Relaxed structures: Pnma Cs2S(100) on I-43d Sc4C3(100)

2 cells of Cs2S(100) on 2 of Sc4C3(100), with [001] along [01-1]; the film is strained by −2.3% and −5.0% in the plane and +4.3% along its normal. The learned potential PET-MAD placed the film on the substrate, for up to three pairs of terminations. DFT then relaxed up to 6 Å on each side of the interface, with the rest of the substrate held and the rest of the film rigid, and the same atoms of each slab alone.

The interface (78 C, 40 Cs, 20 S and 104 Sc atoms), relaxed in r2SCAN+rVV10:
242
Lattice="7.1939 7.1939 0 -7.1939 7.1939 0 0 0 60.48" pbc="T T F"
Sc -2.598 5.799 6.958
Sc 4.596 5.799 6.958
Sc -0.936 2.552 7.427
Sc -0.936 9.746 7.427
C -0.825 4.834 7.501
C -0.825 12.028 7.501
C -2.008 7.766 7.837
C 5.186 7.766 7.837
Sc 0.075 6.89 8.105
Sc 0.075 14.084 8.105
C 0.979 1.895 8.46
Sc -4.17 7.704 8.454
Sc 3.024 7.704 8.454
C 0.979 9.089 8.46
C -4.243 5.465 8.628
C 2.951 5.465 8.628
Sc 0.571 4.153 9.092
Sc -3.792 10.52 9.062
Sc 3.402 10.52 9.062
Sc 0.571 11.347 9.092
C -1.707 3.534 9.835
C -1.707 10.728 9.835
Sc -2.077 5.691 9.972
Sc 5.117 5.691 9.972
Sc -1.52 8.597 10.137
Sc 5.674 8.597 10.137
C 0.059 6.432 10.338
C 0.059 13.626 10.338
C -3.692 8.228 10.511
C 3.502 8.228 10.511
Sc 1.334 1.522 10.749
Sc 1.334 8.716 10.749
Sc -4.97 5.861 10.822
Sc 2.224 5.861 10.822
C 1.806 3.689 11.22
C 1.806 10.882 11.22
Sc -3.248 3.263 11.89
Sc -0.398 3.943 11.873
Sc -3.248 10.457 11.89
Sc -0.398 11.137 11.873
C -2.652 5.431 12.207
C 4.542 5.431 12.207
C -0.828 1.784 12.287
C -0.828 8.978 12.287
Sc -0.361 6.833 12.592
Sc 6.833 6.833 12.592
Sc -3.236 7.555 12.592
Sc 3.958 7.555 12.592
C -5.395 7.194 13.13
C 1.798 7.194 13.13
Sc 1.437 2.16 13.668
Sc -5.034 5.034 13.668
Sc 2.16 5.034 13.668
Sc 1.437 9.353 13.668
C 0 4.496 14.029
C -3.597 9.892 14.029
C 3.597 9.892 14.029
C 0 11.69 14.029
Sc -1.437 2.16 14.39
Sc -2.16 5.034 14.39
Sc 5.034 5.034 14.39
Sc -1.437 9.353 14.39
C -1.799 7.194 14.928
C 5.395 7.194 14.928
Sc -6.833 6.833 15.466
Sc 0.361 6.833 15.466
Sc -3.958 7.555 15.466
Sc 3.236 7.555 15.466
C 0.899 1.798 15.828
C -4.496 5.395 15.828
C 2.698 5.395 15.828
C 0.899 8.992 15.828
Sc 3.236 3.236 16.189
Sc 0.361 3.958 16.189
Sc 3.236 10.43 16.189
Sc 0.361 11.152 16.189
C -1.799 3.597 16.727
C -1.799 10.791 16.727
Sc -1.437 1.437 17.265
Sc -2.16 5.757 17.265
Sc 5.034 5.757 17.265
Sc -1.437 8.631 17.265
C 0 6.295 17.626
C -3.597 8.093 17.626
C 3.597 8.093 17.626
C 0 13.488 17.626
Sc 1.437 1.437 17.987
Sc -5.034 5.757 17.987
Sc 2.16 5.757 17.987
Sc 1.437 8.631 17.987
C 1.798 3.597 18.525
C 1.798 10.791 18.525
Sc -3.236 3.236 19.063
Sc -0.361 3.958 19.063
Sc -3.236 10.43 19.063
Sc -0.361 11.152 19.063
C -0.899 1.798 19.425
C -2.698 5.395 19.425
C 4.496 5.395 19.425
C -0.899 8.992 19.425
Sc -0.361 6.833 19.786
Sc 6.833 6.833 19.786
Sc -3.236 7.555 19.786
Sc 3.958 7.555 19.786
C -5.395 7.194 20.324
C 1.798 7.194 20.324
Sc 1.437 2.16 20.862
Sc -5.034 5.034 20.862
Sc 2.16 5.034 20.862
Sc 1.437 9.353 20.862
C 0 4.496 21.223
C -3.597 9.892 21.223
C 3.597 9.892 21.223
C 0 11.69 21.223
Sc -1.437 2.16 21.584
Sc -2.16 5.034 21.584
Sc 5.034 5.034 21.584
Sc -1.437 9.353 21.584
C -1.799 7.194 22.122
C 5.395 7.194 22.122
Sc -6.833 6.833 22.66
Sc 0.361 6.833 22.66
Sc -3.958 7.555 22.66
Sc 3.236 7.555 22.66
C 0.899 1.798 23.022
C -4.496 5.395 23.022
C 2.698 5.395 23.022
C 0.899 8.992 23.022
Sc 3.236 3.236 23.383
Sc 0.361 3.958 23.383
Sc 3.236 10.43 23.383
Sc 0.361 11.152 23.383
C -1.799 3.597 23.921
C -1.799 10.791 23.921
Sc -1.437 1.437 24.459
Sc -2.16 5.757 24.459
Sc 5.034 5.757 24.459
Sc -1.437 8.631 24.459
C 3.608 8.145 24.766
C -3.578 8.154 24.753
C -0.053 6.373 24.887
C -0.052 13.561 24.873
Sc -5.084 5.757 25.152
Sc 2.115 5.758 25.156
Sc -5.727 8.611 25.227
Sc 1.459 8.609 25.229
C 1.664 3.623 25.785
C 1.672 10.808 25.787
Sc -0.518 4.092 26.174
Sc -0.508 11.272 26.195
Sc 3.829 10.258 26.338
Sc -3.373 10.272 26.356
C -2.831 5.221 26.512
C 4.351 5.238 26.519
C -1.132 1.89 26.775
Sc -3.107 7.376 26.841
C -1.136 9.086 26.794
Sc 4.06 7.389 26.87
C -5.247 7.25 27.18
C 1.925 7.277 27.248
Sc -0.194 14.167 27.243
Sc -0.203 6.974 27.27
Sc -5.018 5.106 27.909
Sc 2.18 5.131 27.92
Sc 0.904 2.631 28.113
Sc 0.951 9.763 28.122
C -0.012 4.792 28.434
C 0.011 11.99 28.402
Sc -2.258 4.795 28.557
C 3.365 10.105 28.638
C -3.852 10.153 28.645
Sc -2.249 12.009 28.575
Sc -1.734 1.766 28.986
Sc -1.743 9.015 29.004
C -2.572 6.93 29.172
C 4.646 6.899 29.213
Sc -4.645 7.972 29.201
Sc 2.58 7.943 29.344
C 0.349 1.072 29.589
C 0.333 8.279 29.666
Sc -0.622 6.453 30.281
Sc -0.413 13.577 30.267
Cs 2.311 4.752 31.611
Cs 2.963 11.168 31.706
Cs -0.644 2.295 32.558
Cs -4.003 7.561 32.591
S 0.199 12.966 32.622
S -0.999 5.801 32.673
Cs 0.126 9.144 33.015
S 3.368 8.698 33.868
S 2.495 2.994 34.309
Cs 4.626 5.632 34.493
Cs -2.904 4.494 35.487
Cs 0.382 0.948 35.859
Cs 1.044 5.584 35.944
Cs -2.456 9.041 36.468
Cs 0.457 11.579 36.786
Cs 3.818 8.156 37.142
S -1.023 3.178 38.001
S -4.62 6.775 38.001
S 4.372 4.977 38.104
S 0.775 8.574 38.104
Cs 2.124 2.725 39.013
Cs -1.473 6.322 39.013
Cs 6.45 7.042 39.99
Cs 2.853 10.639 39.99
Cs 2.147 6.341 40.529
Cs -1.45 9.938 40.529
Cs -0.72 3.461 41.509
Cs -4.317 7.058 41.509
S 4.224 8.404 42.415
S 0.627 12.001 42.415
S 2.427 3.006 42.521
S -1.17 6.603 42.521
Cs 4.674 5.258 43.43
Cs 1.077 8.855 43.43
Cs 0.349 0.946 44.409
Cs -3.248 4.543 44.409
Cs 1.053 5.241 44.949
Cs -2.544 8.838 44.949
Cs 3.921 8.122 45.925
Cs 0.324 11.718 45.925
S -1.023 3.178 46.833
S -4.62 6.775 46.833
S 4.372 4.977 46.936
S 0.775 8.574 46.936
Cs 2.138 2.742 47.931
Cs -1.459 6.339 47.931
Cs 6.448 7.05 48.75
Cs 2.851 10.647 48.75
Cs 2.16 6.366 49.426
Cs -1.437 9.963 49.426
Cs -0.742 3.461 50.481
Cs -4.339 7.058 50.481
S 4.206 8.399 51.105
S 0.609 11.995 51.105
S 2.616 3.205 51.505
S -0.981 6.802 51.505
Cs 5.154 5.756 52.708
Cs 1.557 9.353 52.708
Cs 0.965 5.157 53.553
Cs -2.632 8.754 53.553

The strained slab of Pnma Cs2S(100) alone (40 Cs and 20 S atoms), relaxed in r2SCAN+rVV10:
60
Lattice="7.1939 7.1939 0 -7.1939 7.1939 0 0 0 35.84" pbc="T T F"
Cs 2.95 10.945 6.969
Cs 1.962 5.981 7.349
Cs -3.957 7.56 7.648
Cs -0.558 2.92 7.865
S -1.108 6.184 8.669
S 3.857 8.425 8.849
S 1.075 12.389 9.077
S 2.491 3.148 9.182
Cs 4.997 5.351 9.688
Cs 0.701 8.974 9.803
Cs -3.162 4.605 10.917
Cs 0.502 0.935 11.005
Cs 1.085 5.288 11.513
Cs -2.643 8.937 11.608
Cs 3.898 8.112 12.339
Cs 0.367 11.715 12.474
S -1.017 3.168 13.377
S -4.614 6.765 13.377
S 4.378 4.966 13.481
S 0.781 8.563 13.481
Cs 2.13 2.715 14.389
Cs -1.467 6.312 14.389
Cs 6.455 7.032 15.367
Cs 2.859 10.629 15.367
Cs 2.153 6.331 15.905
Cs -1.444 9.928 15.905
Cs -0.714 3.451 16.886
Cs -4.311 7.048 16.886
S 4.229 8.393 17.792
S 0.632 11.99 17.792
S 2.432 2.996 17.898
S -1.165 6.593 17.898
Cs 4.68 5.248 18.807
Cs 1.083 8.845 18.807
Cs 0.355 0.936 19.785
Cs -3.242 4.533 19.785
Cs 1.058 5.23 20.326
Cs -2.539 8.827 20.326
Cs 3.927 8.111 21.302
Cs 0.33 11.708 21.302
S -1.017 3.168 22.209
S -4.614 6.765 22.209
S 4.378 4.966 22.313
S 0.781 8.563 22.313
Cs 2.144 2.732 23.308
Cs -1.453 6.329 23.308
Cs 6.453 7.04 24.127
Cs 2.856 10.637 24.127
Cs 2.165 6.356 24.802
Cs -1.432 9.953 24.802
Cs -0.737 3.45 25.858
Cs -4.333 7.047 25.858
S 4.212 8.388 26.482
S 0.615 11.985 26.482
S 2.622 3.194 26.882
S -0.975 6.791 26.882
Cs 5.16 5.745 28.085
Cs 1.563 9.342 28.085
Cs 0.97 5.146 28.93
Cs -2.627 8.743 28.93

The interface (78 C, 40 Cs, 20 S and 104 Sc atoms), relaxed in r2SCAN+rVV10:
242
Lattice="7.1939 7.1939 0 -7.1939 7.1939 0 0 0 60.48" pbc="T T F"
Sc -2.598 5.799 7.501
Sc 4.596 5.799 7.501
Sc -0.936 2.552 7.97
C -0.825 4.834 8.044
Sc -0.936 9.746 7.97
C -0.825 12.028 8.044
C -2.008 7.766 8.38
C 5.186 7.766 8.38
Sc 0.075 6.89 8.648
Sc 0.075 14.084 8.648
C 0.979 1.895 9.003
Sc -4.17 7.704 8.997
Sc 3.024 7.704 8.997
C 0.979 9.089 9.003
C -4.243 5.465 9.171
C 2.951 5.465 9.171
Sc 0.571 4.153 9.636
Sc -3.792 10.52 9.605
Sc 3.402 10.52 9.605
Sc 0.571 11.347 9.636
C -1.707 3.534 10.378
C -1.707 10.728 10.378
Sc -2.077 5.691 10.515
Sc 5.117 5.691 10.515
Sc -1.52 8.597 10.68
Sc 5.674 8.597 10.68
C 0.059 6.432 10.881
C 0.059 13.626 10.881
C -3.692 8.228 11.054
C 3.502 8.228 11.054
Sc 1.334 1.522 11.292
Sc 1.334 8.716 11.292
Sc -4.97 5.861 11.365
Sc 2.224 5.861 11.365
C 1.806 3.689 11.763
C 1.806 10.882 11.763
Sc -3.248 3.263 12.432
Sc -0.398 3.943 12.416
Sc -3.248 10.457 12.432
Sc -0.398 11.137 12.416
C -2.652 5.431 12.749
C 4.542 5.431 12.749
C -0.828 1.784 12.83
C -0.828 8.978 12.83
Sc -0.361 6.833 13.135
Sc 6.833 6.833 13.135
Sc -3.236 7.555 13.135
Sc 3.958 7.555 13.135
C -5.395 7.194 13.673
C 1.798 7.194 13.673
Sc 1.437 2.16 14.211
Sc -5.034 5.034 14.211
Sc 2.16 5.034 14.211
Sc 1.437 9.353 14.211
C 0 4.496 14.572
C -3.597 9.892 14.572
C 3.597 9.892 14.572
C 0 11.69 14.572
Sc -1.437 2.16 14.933
Sc -2.16 5.034 14.933
Sc 5.034 5.034 14.933
Sc -1.437 9.353 14.933
C -1.799 7.194 15.471
C 5.395 7.194 15.471
Sc -6.833 6.833 16.009
Sc 0.361 6.833 16.009
Sc -3.958 7.555 16.009
Sc 3.236 7.555 16.009
C 0.899 1.798 16.371
C -4.496 5.395 16.371
C 2.698 5.395 16.371
C 0.899 8.992 16.371
Sc 3.236 3.236 16.732
Sc 0.361 3.958 16.732
Sc 3.236 10.43 16.732
Sc 0.361 11.152 16.732
C -1.799 3.597 17.27
C -1.799 10.791 17.27
Sc -1.437 1.437 17.808
Sc -2.16 5.757 17.808
Sc 5.034 5.757 17.808
Sc -1.437 8.631 17.808
C 0 6.295 18.169
C -3.597 8.093 18.169
C 3.597 8.093 18.169
C 0 13.488 18.169
Sc 1.437 1.437 18.53
Sc -5.034 5.757 18.53
Sc 2.16 5.757 18.53
Sc 1.437 8.631 18.53
C 1.798 3.597 19.068
C 1.798 10.791 19.068
Sc -3.236 3.236 19.606
Sc -0.361 3.958 19.606
Sc -3.236 10.43 19.606
Sc -0.361 11.152 19.606
C -0.899 1.798 19.967
C -2.698 5.395 19.967
C 4.496 5.395 19.967
C -0.899 8.992 19.967
Sc -0.361 6.833 20.329
Sc 6.833 6.833 20.329
Sc -3.236 7.555 20.329
Sc 3.958 7.555 20.329
C -5.395 7.194 20.867
C 1.798 7.194 20.867
Sc 1.437 2.16 21.405
Sc -5.034 5.034 21.405
Sc 2.16 5.034 21.405
Sc 1.437 9.353 21.405
C 0 4.496 21.766
C -3.597 9.892 21.766
C 3.597 9.892 21.766
C 0 11.69 21.766
Sc -1.437 2.16 22.127
Sc -2.16 5.034 22.127
Sc 5.034 5.034 22.127
Sc -1.437 9.353 22.127
C -1.799 7.194 22.665
C 5.395 7.194 22.665
Sc -6.833 6.833 23.203
Sc 0.361 6.833 23.203
Sc -3.958 7.555 23.203
Sc 3.236 7.555 23.203
C 0.899 1.798 23.564
C -4.496 5.395 23.564
C 2.698 5.395 23.564
C 0.899 8.992 23.564
Sc 3.236 3.236 23.925
Sc 0.361 3.958 23.925
Sc 3.236 10.43 23.925
Sc 0.361 11.152 23.925
C -1.799 3.597 24.464
C -1.799 10.791 24.464
Sc -1.437 1.437 25.002
Sc -2.16 5.757 25.002
Sc 5.034 5.757 25.002
Sc -1.437 8.631 25.002
C -0.038 6.279 25.339
C 3.637 8.153 25.302
C -3.624 8.068 25.37
C 0.009 13.551 25.383
Sc 1.439 1.449 25.712
Sc -5.035 5.73 25.697
Sc 2.124 5.761 25.716
Sc 1.493 8.606 25.703
C 1.756 3.598 26.293
C 1.76 10.798 26.359
Sc -0.402 4.024 26.803
Sc 3.949 10.361 26.843
Sc -0.443 11.127 26.839
Sc -3.308 10.407 26.916
C -2.727 5.327 27.106
C 4.533 5.353 27.131
C -1.007 1.846 27.229
C -1.035 8.977 27.211
Sc 6.851 6.874 27.509
Sc -3.239 7.443 27.513
Sc 3.994 7.484 27.543
Sc -0.346 6.864 27.58
C 1.845 7.231 27.57
C -5.386 7.146 28.253
Sc 1.388 9.223 28.54
Sc 2.051 12.074 28.505
Sc 1.247 2.391 28.599
Sc 2.091 5.361 28.641
C -0.005 4.832 28.953
C -0.061 11.706 29.002
Sc -2.252 4.953 29.191
C -3.604 10.071 29.209
C 3.48 10.133 29.175
Sc -2.213 12.136 29.26
Sc -1.409 9.177 29.386
Sc -1.532 2.008 29.479
C -2.214 7.102 29.735
C 4.852 7.099 29.822
Sc -4.227 7.937 30.14
C 0.395 1.636 30.319
Sc 0.204 14.012 30.31
C 0.762 8.251 30.363
Sc 3.057 8.29 30.724
Sc -0.271 6.456 30.756
Cs 0.811 10.84 32.048
Cs 1.962 3.501 32.127
S -5.298 6.838 32.33
Cs -2.368 8.234 32.847
Cs 5.718 6.599 33.016
S 3.461 8.812 33.266
S -0.221 5.639 33.353
Cs -3.276 4.752 33.878
S -1.892 10.892 34.5
Cs 0.573 8.508 34.718
Cs -0.195 2.297 35.123
Cs 3.09 5.76 35.588
Cs 0.424 12.225 36.367
Cs -3.157 8.62 36.518
Cs -0.497 5.785 37.008
Cs 3.276 9.459 36.991
S 1.813 3.591 37.992
S 5.41 7.188 37.992
S -3.583 5.389 38.095
S 0.014 8.986 38.095
Cs -5.831 7.641 39.004
Cs -2.234 11.238 39.004
Cs -1.505 3.324 39.981
Cs 2.092 6.921 39.981
Cs -2.211 7.622 40.52
Cs 1.386 11.219 40.52
Cs 2.116 3.308 41.5
Cs 5.713 6.905 41.5
S -0.134 5.56 42.406
S 3.462 9.157 42.406
S -5.528 7.36 42.512
S -1.931 10.957 42.512
Cs -3.281 5.108 43.421
Cs 0.316 8.705 43.421
Cs -0.412 2.226 44.4
Cs 3.185 5.823 44.4
Cs -3.305 8.723 44.94
Cs 0.291 12.32 44.94
Cs -0.437 5.842 45.916
Cs 3.16 9.439 45.916
S 1.813 3.591 46.824
S 5.41 7.188 46.824
S -3.583 5.389 46.927
S 0.014 8.986 46.927
Cs -5.807 7.616 47.805
Cs -2.21 11.213 47.805
Cs -1.545 3.353 48.887
Cs 2.052 6.95 48.887
Cs -2.187 7.593 49.564
Cs 1.41 11.19 49.564
Cs 2.188 3.216 50.264
Cs 5.785 6.812 50.264
S -5.501 7.303 51.274
S -1.904 10.9 51.274
S -0.07 5.498 51.534
S 3.527 9.095 51.534
Cs -3.41 5.238 52.756
Cs 0.187 8.835 52.756
Cs -0.469 2.29 52.979
Cs 3.128 5.887 52.979

The strained slab of Pnma Cs2S(100) alone (40 Cs and 20 S atoms), relaxed in r2SCAN+rVV10:
60
Lattice="7.1939 7.1939 0 -7.1939 7.1939 0 0 0 34.56" pbc="T T F"
Cs -2.265 7.709 6.844
Cs 1.335 11.302 6.845
Cs 1.98 3.439 7.074
Cs 5.58 7.035 7.069
S -5.48 7.309 8.186
S -1.881 10.906 8.187
S -0.115 5.539 8.508
S 3.487 9.133 8.509
Cs -3.205 5.044 9.479
Cs 0.394 8.641 9.479
Cs -0.391 2.222 10.201
Cs 3.208 5.82 10.201
Cs -3.349 8.784 10.887
Cs 0.244 12.384 10.882
Cs -0.425 5.861 11.941
Cs 3.172 9.458 11.943
S 1.808 3.628 12.815
S 5.405 7.225 12.815
S -3.588 5.426 12.918
S 0.009 9.023 12.918
Cs -5.836 7.678 13.826
Cs -2.239 11.275 13.826
Cs -1.51 3.361 14.804
Cs 2.087 6.958 14.804
Cs -2.216 7.659 15.343
Cs 1.381 11.256 15.343
Cs 2.111 3.345 16.323
Cs 5.708 6.942 16.323
S -0.14 5.596 17.229
S 3.457 9.194 17.229
S -5.534 7.397 17.335
S -1.937 10.994 17.335
Cs -3.286 5.145 18.244
Cs 0.311 8.742 18.244
Cs -0.417 2.263 19.223
Cs 3.18 5.86 19.223
Cs -3.311 8.759 19.763
Cs 0.286 12.356 19.763
Cs -0.442 5.879 20.739
Cs 3.155 9.476 20.739
S 1.808 3.628 21.646
S 5.405 7.225 21.646
S -3.588 5.426 21.75
S 0.009 9.023 21.75
Cs -5.812 7.653 22.628
Cs -2.216 11.25 22.628
Cs -1.55 3.389 23.71
Cs 2.047 6.986 23.71
Cs -2.192 7.63 24.387
Cs 1.405 11.227 24.387
Cs 2.183 3.252 25.086
Cs 5.78 6.849 25.086
S -5.506 7.34 26.096
S -1.909 10.936 26.096
S -0.075 5.535 26.357
S 3.522 9.132 26.357
Cs -3.416 5.275 27.579
Cs 0.181 8.872 27.579
Cs -0.474 2.327 27.802
Cs 3.123 5.924 27.802
